Relaxed structures from a DFT study of Ni substituting for Sc at the Σ5 (210)[001] symmetric tilt grain boundary in L12 Al3Sc

They can include metastable forms and reference structures, such as a clean host or a free molecule. Learned potentials proposed many of the starting structures, and made any amorphous part.

A periodic cell (Al81NiSc26), relaxed in r2SCAN:
108
Lattice="12.2598 0 0 0 12.2598 0 0 0 12.2598" pbc="T T T"
Ni 12.258 0.802 0.006
Al 6.126 2.043 0.003
Al 10.207 2.048 0.003
Al 2.047 2.05 0.002
Sc 4.085 4.089 0.003
Sc 8.166 4.09 0.003
Sc 12.255 4.107 0.003
Al 2.043 6.131 0.003
Al 6.125 6.128 0.003
Al 10.207 6.13 0.003
Sc 12.255 8.14 0.004
Sc 4.086 8.164 0.003
Sc 8.163 8.164 0.003
Al 1.978 10.248 0.003
Al 6.125 10.207 0.003
Al 10.271 10.246 0.004
Sc 4.103 12.253 0.003
Sc 8.148 12.252 0.003
Al 1.933 12.258 1.941
Al 10.317 12.257 1.941
Al 4.067 2.03 2.037
Al 8.186 2.03 2.037
Al 2.039 4.087 2.047
Al 6.126 4.078 2.049
Al 10.212 4.086 2.046
Al 4.082 6.127 2.05
Al 8.166 6.126 2.05
Al 2.03 8.174 2.037
Al 6.126 8.177 2.05
Al 10.22 8.174 2.037
Al 4.064 10.22 2.032
Al 8.186 10.22 2.032
Al 12.254 10.249 1.984
Al 6.125 12.256 2.047
Al 12.254 2.05 2.053
Al 12.256 6.13 2.05
Al 2.03 2.03 4.075
Al 6.126 2.031 4.093
Al 10.221 2.03 4.075
Sc 4.078 4.072 4.087
Sc 8.172 4.072 4.087
Sc 12.255 4.088 4.092
Al 2.041 6.126 4.092
Al 6.125 6.128 4.086
Al 10.209 6.126 4.091
Sc 4.071 8.18 4.08
Sc 8.179 8.18 4.08
Sc 12.255 8.164 4.094
Al 2.024 10.22 4.07
Al 6.125 10.215 4.087
Al 10.226 10.22 4.071
Sc 4.072 12.253 4.078
Sc 8.181 12.252 4.079
Sc 12.255 12.252 4.111
Al 4.086 2.031 6.133
Al 8.165 2.031 6.133
Al 12.255 2.043 6.133
Al 2.041 4.079 6.133
Al 6.125 4.075 6.133
Al 10.21 4.078 6.133
Al 4.079 6.129 6.133
Al 8.172 6.128 6.133
Al 12.255 6.128 6.133
Al 2.041 8.177 6.133
Al 6.125 8.179 6.133
Al 10.209 8.177 6.133
Al 4.079 10.216 6.133
Al 8.172 10.215 6.133
Al 12.255 10.207 6.133
Al 6.126 12.248 6.133
Al 2.04 12.256 6.133
Al 10.21 12.256 6.133
Al 2.029 2.03 8.193
Al 6.125 2.031 8.173
Al 10.221 2.03 8.194
Sc 4.078 4.072 8.18
Sc 8.172 4.072 8.18
Sc 12.255 4.089 8.175
Al 2.042 6.126 8.175
Al 6.125 6.128 8.181
Al 10.209 6.127 8.175
Sc 4.072 8.18 8.187
Sc 8.179 8.179 8.186
Sc 12.255 8.165 8.172
Al 2.024 10.22 8.195
Al 6.125 10.215 8.179
Al 10.226 10.22 8.194
Sc 4.071 12.253 8.187
Sc 8.178 12.253 8.188
Sc 12.256 12.254 8.156
Al 4.066 2.03 10.229
Al 8.184 2.031 10.23
Al 12.256 2.049 10.215
Al 2.039 4.087 10.22
Al 6.125 4.078 10.217
Al 10.212 4.086 10.221
Al 4.083 6.127 10.216
Al 8.168 6.127 10.216
Al 12.255 6.13 10.216
Al 2.03 8.175 10.229
Al 6.124 8.177 10.217
Al 10.22 8.174 10.229
Al 4.063 10.219 10.234
Al 8.185 10.22 10.234
Al 6.125 12.256 10.219
Al 1.934 -0.001 10.325
Al 10.316 0 10.325
Al 12.255 10.248 10.282

A periodic cell (Al126NiSc41), relaxed in r2SCAN with the first 24 atoms held:
168
Lattice="12.2598 0 0 0 9.1379 0 0 0 26.415" pbc="T T T"
Al 2.043 1.541 0.216
Al 6.13 1.541 0.216
Al 10.217 1.541 0.216
Sc 0 8.482 0.871
Sc 4.087 8.482 0.871
Sc 8.173 8.482 0.871
Al 2.043 4.019 1.262
Al 6.13 4.019 1.262
Al 10.217 4.019 1.262
Al 0 2.273 1.929
Al 4.087 2.273 1.929
Al 8.173 2.273 1.929
Al 0 6.841 24.487
Al 4.087 6.841 24.487
Al 8.173 6.841 24.487
Al 2.043 8.588 25.153
Al 6.13 8.588 25.153
Al 10.217 8.588 25.153
Sc 0 3.913 25.544
Sc 4.087 3.913 25.544
Sc 8.173 3.913 25.544
Al 2.043 6.11 26.199
Al 6.13 6.11 26.199
Al 10.217 6.11 26.199
Al 2.048 6.927 2.255
Al 6.131 6.926 2.259
Al 10.215 6.926 2.255
Al 2.047 0.462 2.863
Al 6.13 0.464 2.87
Al 10.213 0.461 2.864
Sc 0 5.031 2.974
Sc 4.092 5.029 2.975
Sc 8.167 5.028 2.976
Al -0.001 7.8 3.826
Al 4.086 7.797 3.835
Al 8.172 7.797 3.834
Al 2.046 3.202 3.884
Al 6.127 3.199 3.892
Al 10.21 3.202 3.884
Sc 12.258 1.389 4.741
Sc 4.077 1.384 4.765
Sc 8.179 1.384 4.764
Al 2.05 5.932 4.809
Al 6.129 5.926 4.825
Al 10.208 5.931 4.809
Al 4.087 4.114 5.715
Al 8.168 4.114 5.715
Al 12.257 4.11 5.696
Al 2.034 8.686 5.666
Al 6.128 8.694 5.666
Al 10.223 8.685 5.666
Al 2.034 2.284 6.61
Al 6.128 2.292 6.618
Al 10.222 2.285 6.611
Sc 4.088 6.858 6.614
Sc 8.169 6.858 6.614
Sc 12.258 6.854 6.578
Al 4.072 0.459 7.528
Al 8.184 0.459 7.527
Al 2.036 5.032 7.538
Al 10.221 5.032 7.539
Al 12.258 0.441 7.563
Al 6.129 5.03 7.588
Sc 12.258 3.207 8.42
Al 1.991 7.796 8.442
Al 6.128 7.782 8.411
Al 10.265 7.795 8.443
Sc 4.065 3.201 8.475
Sc 8.19 3.201 8.475
Al 1.996 1.351 9.324
Al 6.128 1.373 9.326
Al 10.26 1.352 9.323
Al 12.257 5.972 9.339
Al 4.047 5.933 9.398
Al 8.21 5.934 9.398
Al 2.011 4.143 10.325
Al 10.243 4.144 10.324
Sc 4.083 8.666 10.266
Sc 8.172 8.667 10.267
Al 6.126 4.076 10.353
Al 6.126 6.737 10.952
Al 1.893 6.859 10.976
Al 10.359 6.857 10.978
Al 12.257 2.309 11.177
Al 4.051 2.261 11.267
Al 8.203 2.262 11.266
Al 1.783 0.389 11.799
Al 10.475 0.388 11.796
Al 6.128 0.581 11.937
Sc 12.257 5.117 12.343
Sc 4.052 5.159 12.299
Sc 8.202 5.158 12.299
Ni 12.257 7.821 12.378
Al 2.007 2.923 12.961
Al 10.244 2.921 12.96
Al 6.124 3.038 12.978
Al 6.127 7.626 13.401
Al 2.161 7.601 13.451
Al 10.095 7.603 13.452
Sc 4.062 0.724 14.034
Sc 8.195 0.726 14.032
Sc 12.258 0.733 14.123
Al 2.074 5.08 14.445
Al 6.13 5.145 14.435
Al 10.184 5.08 14.445
Al 12.257 6.875 14.988
Al 4.105 6.866 15.139
Al 8.151 6.867 15.139
Al 6.129 2.22 15.448
Al 2.06 2.255 15.463
Al 10.198 2.256 15.462
Al 6.131 8.698 16.046
Al 2.059 8.703 16.054
Al 10.201 8.703 16.054
Sc -0.001 4.14 16.155
Sc 4.106 4.127 16.188
Sc 8.152 4.128 16.189
Al 4.09 1.355 17.025
Al 8.169 1.355 17.025
Al 12.258 1.378 17.039
Al 2.05 5.962 17.055
Al 6.13 5.953 17.087
Al 10.21 5.961 17.055
Sc -0.001 7.768 17.904
Sc 4.087 7.765 17.946
Sc 8.171 7.765 17.947
Al 2.042 3.237 18.017
Al 6.129 3.222 18.019
Al 10.216 3.237 18.017
Al 2.038 0.467 18.846
Al 10.221 0.466 18.847
Al 6.129 0.465 18.851
Al 4.081 5.042 18.911
Al 8.175 5.042 18.911
Al 12.258 5.049 18.894
Sc 4.085 2.297 19.805
Sc 8.172 2.297 19.806
Sc 12.258 2.304 19.807
Al 2.038 6.867 19.796
Al 6.129 6.867 19.808
Al 10.22 6.866 19.795
Al 4.085 8.69 20.702
Al 8.173 8.691 20.702
Al 12.258 8.691 20.692
Al 2.041 4.128 20.759
Al 6.128 4.126 20.764
Al 10.215 4.128 20.759
Al 2.041 1.366 21.596
Al 6.129 1.364 21.598
Al 10.217 1.365 21.596
Sc -0.001 5.964 21.662
Sc 4.083 5.963 21.667
Sc 8.173 5.963 21.666
Al 2.04 7.775 22.525
Al 6.127 7.776 22.528
Al 10.215 7.775 22.525
Al 4.084 3.231 22.584
Al 8.173 3.231 22.584
Al 12.258 3.231 22.581
Sc -0.001 0.459 23.435
Sc 4.084 0.46 23.438
Sc 8.174 0.46 23.438
Al 2.039 5.032 23.55
Al 6.127 5.033 23.551
Al 10.214 5.033 23.55
Al 2.041 2.358 24.159
Al 6.129 2.357 24.158
Al 10.217 2.358 24.159

A periodic cell (Al126NiSc41), relaxed in r2SCAN with the first 24 atoms held:
168
Lattice="12.2598 0 0 0 9.1379 0 0 0 26.415" pbc="T T T"
Al 2.043 1.541 0.216
Al 6.13 1.541 0.216
Al 10.217 1.541 0.216
Sc 0 8.482 0.871
Sc 4.087 8.482 0.871
Sc 8.173 8.482 0.871
Al 2.043 4.019 1.262
Al 6.13 4.019 1.262
Al 10.217 4.019 1.262
Al 0 2.273 1.929
Al 4.087 2.273 1.929
Al 8.173 2.273 1.929
Al 0 6.841 24.487
Al 4.087 6.841 24.487
Al 8.173 6.841 24.487
Al 2.043 8.588 25.153
Al 6.13 8.588 25.153
Al 10.217 8.588 25.153
Sc 0 3.913 25.544
Sc 4.087 3.913 25.544
Sc 8.173 3.913 25.544
Al 2.043 6.11 26.199
Al 6.13 6.11 26.199
Al 10.217 6.11 26.199
Al 2.043 6.914 2.257
Al 6.132 6.914 2.257
Al 10.22 6.913 2.257
Al 2.043 0.45 2.864
Al 6.13 0.452 2.86
Al 10.218 0.451 2.865
Sc 0.001 5.015 2.982
Sc 4.086 5.018 2.976
Sc 8.174 5.017 2.977
Al -0.001 7.78 3.836
Al 4.083 7.781 3.832
Al 8.175 7.781 3.832
Al 2.041 3.186 3.885
Al 6.128 3.185 3.879
Al 10.215 3.186 3.885
Sc 4.084 1.369 4.745
Sc 8.172 1.369 4.746
Sc 12.258 1.368 4.754
Al 2.041 5.908 4.818
Al 6.13 5.91 4.818
Al 10.217 5.908 4.818
Al 4.081 4.093 5.705
Al 8.174 4.093 5.705
Al 12.259 4.09 5.718
Al 2.043 8.664 5.662
Al 6.128 8.665 5.655
Al 10.214 8.665 5.662
Al 2.042 2.261 6.605
Al 6.128 2.261 6.595
Al 10.215 2.261 6.606
Sc 4.079 6.827 6.612
Sc 8.179 6.827 6.613
Sc 12.259 6.835 6.612
Al 4.077 0.428 7.503
Al 8.181 0.429 7.503
Al 12.258 0.434 7.517
Al 2.035 4.984 7.559
Al 6.129 5.009 7.563
Al 10.223 4.984 7.56
Sc 4.097 3.153 8.439
Sc 8.161 3.154 8.44
Al 2.034 7.742 8.427
Al 10.222 7.744 8.428
Al 6.128 7.753 8.397
Sc -0.001 3.142 8.479
Al 2.051 1.348 9.326
Al 6.129 1.332 9.304
Al 10.207 1.349 9.326
Al 4.06 5.884 9.4
Al 8.195 5.884 9.4
Al 12.258 5.858 9.439
Sc 4.082 8.644 10.242
Sc 8.172 8.644 10.241
Sc 12.258 8.678 10.244
Al 2.042 4.081 10.342
Al 6.127 4.09 10.335
Al 10.213 4.082 10.344
Al 6.126 6.754 10.946
Al 1.96 6.698 11.042
Al 10.291 6.699 11.039
Al 4.114 2.274 11.23
Al 8.142 2.273 11.23
Al 12.257 2.358 11.41
Al 2.044 0.538 11.925
Al 10.211 0.538 11.924
Al 6.128 0.564 11.933
Sc 4.1 5.235 12.343
Sc 8.156 5.234 12.343
Al 2.195 3.008 12.939
Al 10.059 3.009 12.94
Al 6.125 3.04 12.993
Al 6.129 7.627 13.404
Al 2.103 7.652 13.468
Al 10.156 7.651 13.467
Ni 12.258 3.332 13.903
Sc 12.257 0.661 14.038
Sc 4.082 0.718 14.077
Sc 8.174 0.718 14.077
Al 1.786 5.133 14.3
Al 10.469 5.133 14.303
Al 6.129 5.163 14.455
Al 4.085 6.895 15.126
Al 8.17 6.893 15.126
Al 12.257 6.995 15.173
Al 1.934 2.313 15.408
Al 10.324 2.313 15.409
Al 6.129 2.246 15.465
Al 6.13 8.701 16.044
Sc 4.049 4.153 16.115
Sc 8.209 4.154 16.116
Al 2.03 8.777 16.086
Al 10.231 8.778 16.087
Sc 12.259 4.228 16.327
Al 4.063 1.405 17.014
Al 8.195 1.405 17.015
Al 2.056 6.01 17.045
Al 10.204 6.01 17.046
Al -0.001 1.391 17.08
Al 6.13 5.971 17.068
Sc 4.082 7.802 17.934
Sc 8.176 7.802 17.933
Al 2.054 3.253 18.015
Al 6.13 3.266 17.993
Al 10.204 3.252 18.016
Sc -0.001 7.796 17.981
Al 6.13 0.502 18.818
Al 2.042 0.492 18.871
Al 10.217 0.492 18.87
Al 4.085 5.064 18.883
Al 8.172 5.064 18.883
Al 12.258 5.084 18.962
Sc -0.001 2.33 19.825
Sc 4.087 2.321 19.796
Sc 8.171 2.322 19.798
Al 2.049 6.888 19.808
Al 6.129 6.886 19.788
Al 10.207 6.889 19.808
Al 6.128 4.149 20.741
Al -0.001 8.714 20.718
Al 4.088 8.712 20.698
Al 8.17 8.712 20.699
Al 2.048 4.146 20.773
Al 10.208 4.146 20.774
Al 2.047 1.386 21.605
Al 6.128 1.383 21.591
Al 10.212 1.385 21.605
Sc 4.091 5.979 21.658
Sc 8.166 5.979 21.658
Sc 12.258 5.982 21.677
Al 2.045 7.791 22.529
Al 6.128 7.787 22.527
Al 10.21 7.791 22.529
Al -0.001 3.247 22.595
Al 4.088 3.244 22.58
Al 8.17 3.245 22.581
Sc 0 0.472 23.447
Sc 4.09 0.469 23.44
Sc 8.17 0.47 23.439
Al 6.127 5.041 23.547
Al 2.046 5.041 23.551
Al 10.209 5.042 23.552
Al 2.046 2.369 24.161
Al 6.129 2.367 24.156
Al 10.212 2.37 24.161

A periodic cell (Al126NiSc41), relaxed in r2SCAN with the first 24 atoms held:
168
Lattice="12.2598 0 0 0 9.1379 0 0 0 26.415" pbc="T T T"
Al 2.043 1.541 0.216
Al 6.13 1.541 0.216
Al 10.217 1.541 0.216
Sc 0 8.482 0.871
Sc 4.087 8.482 0.871
Sc 8.173 8.482 0.871
Al 2.043 4.019 1.262
Al 6.13 4.019 1.262
Al 10.217 4.019 1.262
Al 0 2.273 1.929
Al 4.087 2.273 1.929
Al 8.173 2.273 1.929
Al 0 6.841 24.487
Al 4.087 6.841 24.487
Al 8.173 6.841 24.487
Al 2.043 8.588 25.153
Al 6.13 8.588 25.153
Al 10.217 8.588 25.153
Sc 0 3.913 25.544
Sc 4.087 3.913 25.544
Sc 8.173 3.913 25.544
Al 2.043 6.11 26.199
Al 6.13 6.11 26.199
Al 10.217 6.11 26.199
Al 2.048 6.931 2.256
Al 6.131 6.928 2.258
Al 10.215 6.931 2.256
Al 2.047 0.468 2.862
Al 6.13 0.466 2.866
Al 10.213 0.467 2.863
Sc 0.001 5.036 2.974
Sc 4.09 5.034 2.974
Sc 8.17 5.033 2.973
Al -0.001 7.809 3.825
Al 4.089 7.8 3.837
Al 8.17 7.799 3.837
Al 2.047 3.208 3.881
Al 6.128 3.208 3.89
Al 10.209 3.208 3.88
Sc 12.258 1.404 4.74
Sc 4.082 1.389 4.756
Sc 8.174 1.389 4.757
Al 2.049 5.942 4.814
Al 6.129 5.934 4.822
Al 10.208 5.942 4.814
Al 4.09 4.126 5.71
Al 8.166 4.126 5.71
Al 12.258 4.127 5.701
Al 2.035 8.699 5.668
Al 6.128 8.691 5.656
Al 10.222 8.699 5.668
Al 2.048 2.308 6.592
Al 6.128 2.298 6.609
Al 10.21 2.308 6.593
Sc 4.077 6.87 6.625
Sc 8.179 6.87 6.626
Sc 12.259 6.861 6.576
Al 0 0.482 7.471
Al 4.072 0.468 7.518
Al 8.184 0.467 7.518
Al 6.129 5.036 7.571
Al 2.029 5.054 7.557
Al 10.228 5.053 7.557
Sc 12.258 3.209 8.424
Al 6.127 7.783 8.409
Sc 4.074 3.209 8.462
Sc 8.183 3.208 8.463
Al 1.931 7.837 8.484
Al 10.324 7.834 8.485
Al 2.068 1.409 9.292
Al 6.129 1.378 9.321
Al 10.191 1.406 9.294
Al 4.053 5.926 9.401
Al 8.2 5.925 9.402
Al 12.256 5.97 9.384
Ni 0.003 0.341 9.869
Al 2.029 4.121 10.338
Al 6.126 4.079 10.346
Al 10.225 4.12 10.337
Sc 4.1 8.661 10.252
Sc 8.154 8.66 10.253
Al 6.125 6.736 10.954
Al 1.944 6.818 10.963
Al 10.303 6.812 10.965
Al 12.258 2.339 11.222
Al 4.031 2.246 11.269
Al 8.224 2.244 11.268
Al 1.773 0.379 11.759
Al 10.488 0.374 11.756
Al 6.128 0.572 11.935
Sc 4.055 5.147 12.31
Sc 8.199 5.143 12.309
Sc 12.257 5.144 12.349
Al 2.007 2.92 12.965
Al 10.246 2.915 12.964
Al 6.124 3.029 12.984
Al 6.128 7.614 13.395
Al 2.016 7.579 13.45
Al 10.239 7.579 13.452
Sc 4.04 0.695 14.024
Sc 8.216 0.696 14.024
Sc 12.258 0.671 14.133
Al 6.13 5.144 14.434
Al 2.043 5.07 14.453
Al 10.215 5.068 14.453
Al 12.257 6.834 15.14
Al 4.071 6.866 15.1
Al 8.184 6.865 15.1
Al 6.129 2.197 15.44
Al 2.045 2.227 15.46
Al 10.214 2.229 15.46
Al 6.131 8.679 16.029
Al 2.047 8.686 16.067
Al 10.213 8.685 16.067
Sc -0.001 4.107 16.194
Sc 4.1 4.116 16.173
Sc 8.157 4.117 16.174
Al -0.001 1.349 17.046
Al 4.087 1.342 17.018
Al 8.171 1.341 17.018
Al 2.046 5.94 17.073
Al 6.13 5.941 17.077
Al 10.214 5.94 17.073
Sc -0.001 7.753 17.946
Sc 4.088 7.751 17.937
Sc 8.17 7.751 17.938
Al 2.048 3.216 18.02
Al 6.129 3.209 18.007
Al 10.21 3.217 18.021
Al 6.13 0.453 18.841
Al 2.045 0.453 18.854
Al 10.213 0.452 18.855
Al 4.088 5.03 18.905
Al 8.168 5.03 18.905
Al 12.258 5.03 18.915
Sc -0.001 2.287 19.809
Sc 4.089 2.286 19.804
Sc 8.169 2.287 19.804
Al 2.044 6.854 19.804
Al 6.129 6.858 19.803
Al 10.214 6.854 19.804
Al -0.001 8.681 20.704
Al 4.087 8.68 20.7
Al 8.171 8.681 20.7
Al 2.042 4.117 20.763
Al 6.128 4.116 20.76
Al 10.214 4.117 20.763
Al 2.043 1.357 21.598
Al 6.129 1.356 21.596
Al 10.214 1.357 21.598
Sc 4.086 5.955 21.667
Sc 8.171 5.955 21.666
Sc 12.259 5.956 21.669
Al 2.042 7.768 22.529
Al 6.128 7.769 22.527
Al 10.213 7.769 22.529
Al 4.086 3.223 22.583
Al 8.172 3.223 22.583
Al 12.258 3.224 22.584
Sc 0 0.455 23.437
Sc 4.086 0.454 23.435
Sc 8.173 0.455 23.435
Al 2.04 5.028 23.552
Al 6.127 5.029 23.551
Al 10.213 5.027 23.552
Al 2.042 2.353 24.159
Al 6.13 2.353 24.159
Al 10.215 2.353 24.159

A periodic cell (Al126NiSc41), relaxed in r2SCAN with the first 24 atoms held:
168
Lattice="12.2598 0 0 0 9.1379 0 0 0 26.415" pbc="T T T"
Al 2.043 1.541 0.216
Al 6.13 1.541 0.216
Al 10.217 1.541 0.216
Sc 0 8.482 0.871
Sc 4.087 8.482 0.871
Sc 8.173 8.482 0.871
Al 2.043 4.019 1.262
Al 6.13 4.019 1.262
Al 10.217 4.019 1.262
Al 0 2.273 1.929
Al 4.087 2.273 1.929
Al 8.173 2.273 1.929
Al 0 6.841 24.487
Al 4.087 6.841 24.487
Al 8.173 6.841 24.487
Al 2.043 8.588 25.153
Al 6.13 8.588 25.153
Al 10.217 8.588 25.153
Sc 0 3.913 25.544
Sc 4.087 3.913 25.544
Sc 8.173 3.913 25.544
Al 2.043 6.11 26.199
Al 6.13 6.11 26.199
Al 10.217 6.11 26.199
Al 2.049 6.927 2.253
Al 6.131 6.925 2.257
Al 10.214 6.926 2.254
Al 2.045 0.464 2.861
Al 6.13 0.463 2.869
Al 10.215 0.463 2.862
Sc 0 5.028 2.97
Sc 4.091 5.028 2.973
Sc 8.168 5.028 2.974
Al -0.001 7.795 3.826
Al 4.089 7.797 3.832
Al 8.17 7.797 3.833
Al 2.044 3.199 3.881
Al 6.127 3.2 3.89
Al 10.211 3.199 3.882
Sc -0.001 1.384 4.746
Sc 4.077 1.388 4.764
Sc 8.178 1.388 4.763
Al 2.048 5.928 4.806
Al 6.128 5.926 4.819
Al 10.209 5.927 4.805
Al 4.093 4.115 5.716
Al 8.161 4.114 5.715
Al 12.258 4.108 5.689
Al 2.041 8.686 5.657
Al 6.128 8.696 5.66
Al 10.216 8.685 5.655
Al 2.036 2.277 6.616
Al 6.128 2.298 6.617
Al 10.221 2.277 6.616
Sc 12.258 6.849 6.578
Sc 4.089 6.857 6.608
Sc 8.166 6.857 6.608
Al -0.001 0.456 7.524
Al 4.071 0.463 7.524
Al 8.184 0.461 7.522
Al 2.046 5.027 7.541
Al 10.21 5.025 7.54
Al 6.129 5.032 7.586
Sc 12.259 3.222 8.413
Al 2.041 7.793 8.386
Al 6.126 7.785 8.406
Al 10.207 7.789 8.381
Sc 4.066 3.198 8.481
Sc 8.191 3.195 8.482
Al 1.954 1.334 9.335
Al 10.304 1.332 9.334
Al 6.129 1.38 9.325
Al 12.257 5.896 9.344
Al 4.03 5.942 9.403
Al 8.223 5.94 9.403
Ni 12.245 8.29 9.617
Al 10.247 4.147 10.328
Al 2.008 4.15 10.329
Sc 4.099 8.688 10.264
Sc 8.156 8.687 10.264
Al 6.127 4.086 10.364
Al 6.125 6.744 10.945
Al 1.876 6.915 10.929
Al 10.371 6.909 10.929
Al 0 2.3 11.203
Al 4.035 2.277 11.284
Al 8.223 2.275 11.283
Al 1.804 0.428 11.819
Al 10.463 0.42 11.812
Al 6.129 0.615 11.944
Sc 4.029 5.195 12.301
Sc 8.228 5.195 12.301
Sc 12.258 5.187 12.374
Al 1.99 2.969 12.973
Al 10.265 2.964 12.971
Al 6.126 3.068 12.99
Al 6.129 7.65 13.385
Al 2.023 7.6 13.455
Al 10.233 7.599 13.455
Sc 4.044 0.721 14.034
Sc 8.216 0.722 14.033
Sc 0 0.705 14.134
Al 6.131 5.186 14.421
Al 2.047 5.103 14.465
Al 10.213 5.101 14.465
Al 4.075 6.895 15.102
Al 8.183 6.894 15.103
Al 12.258 6.865 15.144
Al 6.131 2.214 15.443
Al 2.047 2.25 15.464
Al 10.214 2.251 15.462
Al 6.133 8.699 16.032
Al 2.049 8.707 16.07
Al 10.213 8.706 16.071
Sc 0 4.131 16.192
Sc 4.104 4.136 16.166
Sc 8.156 4.137 16.168
Al 0 1.369 17.046
Al 4.088 1.362 17.022
Al 8.172 1.361 17.021
Al 2.049 5.96 17.079
Al 6.131 5.961 17.075
Al 10.212 5.96 17.078
Sc 4.09 7.77 17.941
Sc 8.169 7.769 17.942
Al 2.049 3.235 18.021
Al 6.13 3.227 18.007
Al 10.21 3.235 18.021
Sc 0 7.771 17.95
Al 6.13 0.47 18.842
Al 2.046 0.469 18.855
Al 10.214 0.468 18.856
Al 4.089 5.045 18.904
Al 8.168 5.045 18.904
Al 12.258 5.045 18.916
Sc -0.001 2.301 19.809
Sc 4.09 2.3 19.805
Sc 8.169 2.3 19.805
Al 2.045 6.867 19.806
Al 6.129 6.871 19.804
Al 10.214 6.867 19.806
Al -0.001 8.694 20.706
Al 4.088 8.693 20.703
Al 8.171 8.693 20.702
Al 2.043 4.129 20.763
Al 6.129 4.128 20.76
Al 10.215 4.129 20.763
Al 2.044 1.367 21.599
Al 6.13 1.367 21.598
Al 10.215 1.367 21.6
Sc -0.001 5.965 21.669
Sc 4.087 5.964 21.667
Sc 8.171 5.965 21.666
Al 2.042 7.776 22.53
Al 6.128 7.778 22.527
Al 10.213 7.777 22.53
Al 4.086 3.232 22.584
Al 8.172 3.232 22.583
Al 12.259 3.232 22.585
Sc 0 0.461 23.44
Sc 4.086 0.461 23.439
Sc 8.173 0.462 23.439
Al 2.041 5.033 23.552
Al 6.127 5.034 23.551
Al 10.213 5.033 23.551
Al 2.042 2.359 24.16
Al 6.13 2.358 24.159
Al 10.215 2.359 24.159
